Relaxed crystal structures

CuInXeBr4 (R-3m), relaxed in r2SCAN+rVV10:
{"group": "R-3m", "cell": {"a": 7.741, "c": 30.805}, "sites": [["Cu", "6c", 0, 0, 0.2467], ["In", "6c", 0, 0, 0.086], ["Xe", "6c", 0, 0, 0.4332], ["Br", "6c", 0, 0, 0.1678], ["Br", "18h", 0.1607, 0.8393, 0.7182]]}

CuInXeBr4 (I-4), relaxed in r2SCAN+rVV10:
{"group": "I-4", "cell": {"a": 8.79, "c": 6.173}, "sites": [["Xe", "2a", 0, 0, 0], ["Cu", "2c", 0, 0.5, 0.25], ["In", "2d", 0, 0.5, 0.75], ["Br", "8g", 0.205, 0.4078, 0.0072]]}

CuInXeBr4 (R3c), relaxed in r2SCAN+rVV10:
{"group": "R3c", "cell": {"a": 16.073, "c": 19.669}, "sites": [["In", "18b", -0.0003, 0.7499, 0.25], ["Cu", "18b", 0, 0.251, 0.2491], ["Br", "18b", 0.9156, 0.84, 0.2113], ["Br", "18b", 0.8384, 0.6693, 0.0399], ["Br", "18b", 0.0001, 0.2492, 0.8792], ["Br", "18b", 0.247, 0.2448, 0.8734], ["Xe", "18b", 0.0846, 0.1685, 0.0407]]}

CuInXeBr4 (P3), relaxed in r2SCAN+rVV10:
{"group": "P3", "cell": {"a": 6.744, "c": 34.724}, "sites": [["In", "1b", "1/3", "2/3", -0.0001], ["In", "1c", "2/3", "1/3", 0], ["Br", "3d", 0.3523, 0.0001, 0.9549], ["Br", "3d", 0.6551, -0.0001, 0.0443], ["Br", "3d", 0.3326, 0.0003, 0.1348], ["Cu", "3d", 0.6658, -0.0005, 0.1671], ["Cu", "3d", 0.3329, 0.0005, 0.2053], ["Br", "3d", 0.6656, -0.0007, 0.2376], ["In", "1a", 0, 0, 0.3726], ["In", "1c", "2/3", "1/3", 0.3724], ["Br", "3d", 0.6795, 0.6671, 0.328], ["Br", "3d", 0.9857, 0.666, 0.4171], ["In", "1a", 0, 0, 0.5535], ["In", "1b", "1/3", "2/3", 0.5538], ["Br", "3d", 0.0131, 0.3342, 0.5092], ["Br", "3d", 0.3144, 0.3328, 0.5986], ["Xe", "1c", "2/3", "1/3", 0.6878], ["Xe", "1b", "1/3", "2/3", 0.7117], ["Xe", "1a", 0, 0, 0.7475], ["Xe", "1c", "2/3", "1/3", 0.8062], ["Xe", "1b", "1/3", "2/3", 0.842], ["Xe", "1a", 0, 0, 0.8658]]}

CuInXeBr4 (P-3), relaxed in r2SCAN+rVV10:
{"group": "P-3", "cell": {"a": 6.793, "c": 32.762}, "sites": [["Cu", "6g", 0.3338, 0.001, 0.0204], ["Br", "6g", 0.6658, -0.0012, 0.0542], ["Br", "6g", 0.6806, 0.6664, 0.1498], ["In", "2c", 0, 0, 0.1966], ["In", "2d", "2/3", "1/3", 0.1968], ["Br", "6g", 0.9817, 0.6672, 0.2439], ["Xe", "2d", "1/3", "2/3", 0.343], ["Xe", "2d", "2/3", "1/3", 0.3484], ["Xe", "2c", 0, 0, 0.3535], ["Br", "6g", 0.3507, -0.0009, 0.4528], ["In", "2d", "1/3", "2/3", 0.5002]]}

CuInBr4 (P-3), relaxed in r2SCAN+rVV10:
{"group": "P-3", "cell": {"a": 6.713, "c": 25.573}, "sites": [["Cu", "6g", 0.3338, 0.001, 0.0258], ["Br", "6g", 0.666, -0.001, 0.0701], ["Br", "6g", 0.6778, 0.6662, 0.193], ["In", "2c", 0, 0, 0.2534], ["In", "2d", "2/3", "1/3", 0.2537], ["Br", "6g", 0.9878, 0.6674, 0.3142], ["Br", "6g", 0.3452, -0.0011, 0.4393], ["In", "2d", "1/3", "2/3", 0.5003]]}

CuInXeBr4 (P2/c), relaxed in r2SCAN+rVV10:
{"group": "P2/c", "cell": {"a": 9.74, "b": 8.34, "c": 6.433, "beta": 102.23}, "sites": [["In", "2e", 0, 0.1292, 0.25], ["Cu", "2e", 0, 0.5673, 0.25], ["Xe", "2f", 0.5, 0.3443, 0.25], ["Br", "4g", 0.1461, 0.36, 0.4959], ["Br", "4g", 0.1694, 0.8979, 0.4786]]}

CuInXeBr4 (P3), relaxed in r2SCAN+rVV10:
{"group": "P3", "cell": {"a": 6.791, "c": 32.739}, "sites": [["In", "1b", "1/3", "2/3", 0], ["In", "1c", "2/3", "1/3", 0], ["Br", "3d", 0.349, 0, 0.9529], ["Br", "3d", 0.6519, 0, 0.047], ["Br", "3d", 0.3325, 0.0003, 0.1427], ["Cu", "3d", 0.6657, -0.0004, 0.1765], ["Cu", "3d", 0.3329, 0.0005, 0.2173], ["Br", "3d", 0.6655, -0.0008, 0.2511], ["In", "1a", 0, 0, 0.3939], ["In", "1c", "2/3", "1/3", 0.3937], ["Br", "3d", 0.6814, 0.6671, 0.3468], ["Br", "3d", 0.9835, 0.6659, 0.4409], ["In", "1a", 0, 0, 0.5853], ["In", "1b", "1/3", "2/3", 0.5855], ["Br", "3d", 0.0159, 0.3341, 0.5383], ["Br", "3d", 0.3154, 0.3329, 0.6326], ["Xe", "1c", "2/3", "1/3", 0.7333], ["Xe", "1b", "1/3", "2/3", 0.7388], ["Xe", "1a", 0, 0, 0.7386], ["Xe", "3d", 0.6677, 0.0007, 0.8482]]}

CuInXeBr4 (C2/c), relaxed in r2SCAN+rVV10:
{"group": "C2/c", "cell": {"a": 5.638, "b": 28.969, "c": 5.63, "beta": 90.22}, "sites": [["Cu", "4e", 0, 0.0965, 0.25], ["In", "4e", 0, 0.404, 0.25], ["Xe", "4c", 0.25, 0.25, 0], ["Br", "8f", 0.241, 0.0449, 0.0089], ["Br", "8f", 0.2426, 0.1479, 0.4923]]}
